Relaxed crystal structures

NiO2 (R-3m), relaxed in r2SCAN+U+rVV10:
{"group": "R-3m", "cell": {"a": 2.769, "c": 13.164}, "sites": [["Ni", "3a", 0, 0, 0], ["O", "6c", 0, 0, 0.2616]]}

Ni4Re2O11 (P321), relaxed in r2SCAN+U+rVV10:
{"group": "P321", "cell": {"a": 5.106, "c": 9.634}, "sites": [["Ni", "2c", 0, 0, 0.1284], ["Ni", "2d", "1/3", "2/3", 0.0774], ["Re", "2d", "2/3", "1/3", 0.3111], ["O", "3e", 0.3081, 0, 0], ["O", "6g", 0.3424, 0.3318, 0.2516], ["O", "2d", "2/3", "1/3", 0.4873]]}

Ni6Ta2Mo2O17 (R32), relaxed in r2SCAN+U+rVV10:
{"group": "R32", "cell": {"a": 5.076, "c": 42.403}, "sites": [["Ni", "6c", 0, 0, 0.3122], ["Ni", "6c", 0, 0, 0.2474], ["Ni", "6c", 0, 0, 0.4146], ["Ta", "6c", 0, 0, 0.0354], ["Mo", "6c", 0, 0, 0.1257], ["O", "9d", 0.2918, 0, 0], ["O", "18f", 0.3451, 0.3277, 0.0552], ["O", "18f", 0.0109, 0.3378, 0.1103], ["O", "6c", 0, 0, 0.1656]]}

Ni6Mo2Sb2O17 (R32), relaxed in r2SCAN+U+rVV10:
{"group": "R32", "cell": {"a": 5.107, "c": 41.994}, "sites": [["Ni", "6c", 0, 0, 0.3119], ["Ni", "6c", 0, 0, 0.2472], ["Ni", "6c", 0, 0, 0.414], ["Sb", "6c", 0, 0, 0.0351], ["Mo", "6c", 0, 0, 0.1256], ["O", "9d", 0.2891, 0, 0], ["O", "18f", 0.355, 0.3351, 0.0544], ["O", "18f", 0.0126, 0.3364, 0.11], ["O", "6c", 0, 0, 0.1659]]}

Ni6V2W2O17 (R32), relaxed in r2SCAN+U+rVV10:
{"group": "R32", "cell": {"a": 5.1, "c": 41.194}, "sites": [["Ni", "6c", 0, 0, 0.3116], ["Ni", "6c", 0, 0, 0.2371], ["Ni", "6c", 0, 0, 0.4198], ["W", "6c", 0, 0, 0.0369], ["V", "6c", 0, 0, 0.128], ["O", "9d", 0.2843, 0, 0], ["O", "18f", 0.334, 0.3183, 0.0541], ["O", "18f", 0.0182, 0.3285, 0.1111], ["O", "6c", 0, 0, 0.1666]]}

Ni5Mo2TeO14 (R3), relaxed in r2SCAN+U+rVV10:
{"group": "R3", "cell": {"a": 5.062, "c": 35.069}, "sites": [["Te", "3a", 0, 0, 0.0001], ["Ni", "3a", 0, 0, 0.3333], ["Ni", "3a", 0, 0, 0.4037], ["Ni", "3a", 0, 0, 0.2625], ["Ni", "3a", 0, 0, 0.7288], ["Ni", "3a", 0, 0, 0.6051], ["Mo", "3a", 0, 0, 0.116], ["Mo", "3a", 0, 0, 0.8843], ["O", "9b", 0.3119, 0.3236, 0.0318], ["O", "9b", 0.6763, 0.6891, 0.9684], ["O", "9b", 0.3413, 0.0086, 0.0987], ["O", "9b", 0.9867, 0.656, 0.9016], ["O", "3a", 0, 0, 0.1642], ["O", "3a", 0, 0, 0.8363]]}

Ni6V2Mo2O17 (R32), relaxed in r2SCAN+U+rVV10:
{"group": "R32", "cell": {"a": 4.998, "c": 41.72}, "sites": [["Ni", "6c", 0, 0, 0.3143], ["Ni", "6c", 0, 0, 0.2499], ["Ni", "6c", 0, 0, 0.4121], ["V", "6c", 0, 0, 0.0342], ["Mo", "6c", 0, 0, 0.1244], ["O", "9d", 0.2843, 0, 0], ["O", "18f", 0.3264, 0.3113, 0.0531], ["O", "18f", 0.0099, 0.3434, 0.109], ["O", "6c", 0, 0, 0.1648]]}

Ni6Mo2Sb2O17 (R32), relaxed in r2SCAN+U+rVV10:
{"group": "R32", "cell": {"a": 5.134, "c": 41.568}, "sites": [["Ni", "6c", 0, 0, 0.0344], ["Ni", "6c", 0, 0, 0.2431], ["Ni", "6c", 0, 0, 0.4129], ["Sb", "6c", 0, 0, 0.3079], ["Mo", "6c", 0, 0, 0.1259], ["O", "9d", 0.3228, 0, 0], ["O", "18f", 0.3639, 0.3333, 0.0546], ["O", "18f", 0.0224, 0.34, 0.1107], ["O", "6c", 0, 0, 0.1667]]}

Ni6Nb2Mo2O17 (R32), relaxed in r2SCAN+U+rVV10:
{"group": "R32", "cell": {"a": 5.098, "c": 42.012}, "sites": [["Ni", "6c", 0, 0, 0.0329], ["Ni", "6c", 0, 0, 0.244], ["Ni", "6c", 0, 0, 0.4136], ["Nb", "6c", 0, 0, 0.3068], ["Mo", "6c", 0, 0, 0.1258], ["O", "9d", 0.3239, 0, 0], ["O", "18f", 0.3655, 0.3403, 0.0546], ["O", "18f", 0.018, 0.3401, 0.1107], ["O", "6c", 0, 0, 0.1661]]}

Ni6Mo2As2O17 (R32), relaxed in r2SCAN+U+rVV10:
{"group": "R32", "cell": {"a": 4.999, "c": 41.56}, "sites": [["Ni", "6c", 0, 0, 0.3132], ["Ni", "6c", 0, 0, 0.2495], ["Ni", "6c", 0, 0, 0.4114], ["As", "6c", 0, 0, 0.033], ["Mo", "6c", 0, 0, 0.1245], ["O", "9d", 0.2775, 0, 0], ["O", "18f", 0.3284, 0.3102, 0.0519], ["O", "18f", 0.0121, 0.3437, 0.1089], ["O", "6c", 0, 0, 0.1651]]}

Ni6NbMo2SbO17 (R3), relaxed in r2SCAN+U+rVV10:
{"group": "R3", "cell": {"a": 5.115, "c": 41.803}, "sites": [["Ni", "3a", 0, 0, 0.034], ["Ni", "3a", 0, 0, 0.9672], ["Ni", "3a", 0, 0, 0.7559], ["Ni", "3a", 0, 0, 0.2426], ["Ni", "3a", 0, 0, 0.4121], ["Ni", "3a", 0, 0, 0.5857], ["Sb", "3a", 0, 0, 0.6915], ["Nb", "3a", 0, 0, 0.3057], ["Mo", "3a", 0, 0, 0.1253], ["Mo", "3a", 0, 0, 0.8734], ["O", "9b", 0.3262, 0.0031, -0.0005], ["O", "9b", 0.3642, 0.3342, 0.0543], ["O", "9b", 0.3398, 0.3653, 0.9449], ["O", "9b", 0.0213, 0.3403, 0.1103], ["O", "9b", 0.3398, 0.0193, 0.8888], ["O", "3a", 0, 0, 0.166], ["O", "3a", 0, 0, 0.8331]]}

Ni6Mo2Sb2O17 (R32), relaxed in r2SCANh:
{"group": "R32", "cell": {"a": 5.1, "c": 42.415}, "sites": [["Ni", "6c", 0, 0, 0.312], ["Ni", "6c", 0, 0, 0.2482], ["Ni", "6c", 0, 0, 0.4132], ["Sb", "6c", 0, 0, 0.0346], ["Mo", "6c", 0, 0, 0.124], ["O", "9d", 0.2885, 0, 0], ["O", "18f", 0.354, 0.3339, 0.0539], ["O", "18f", 0.0112, 0.3355, 0.1088], ["O", "6c", 0, 0, 0.1637]]}

Ni6Mo2Sb2O17 (P-1), relaxed in r2SCAN+U+rVV10:
{"group": "P-1", "cell": {"a": 5.087, "b": 5.155, "c": 14.109, "alpha": 93.87, "beta": 82.68, "gamma": 120.6}, "sites": [["Ni", "2i", 0.4877, 0.1745, 0.0782], ["Ni", "2i", 0.415, 0.1586, 0.2623], ["Ni", "2i", 0.0922, 0.4938, 0.2419], ["Sb", "2i", 0.8032, 0.8226, 0.0978], ["Mo", "2i", 0.7112, 0.8298, 0.3767], ["O", "1e", 0.5, 0.5, 0], ["O", "2i", 0.1637, 0.8772, -0.0026], ["O", "2i", 0.1249, 0.1493, 0.1677], ["O", "2i", 0.4555, 0.847, 0.1639], ["O", "2i", 0.7727, 0.488, 0.1637], ["O", "2i", 0.7393, 0.1646, 0.3315], ["O", "2i", 0.3885, 0.5017, 0.3306], ["O", "2i", 0.0524, 0.8128, 0.3329], ["O", "2i", 0.6645, 0.8298, 0.4975]]}
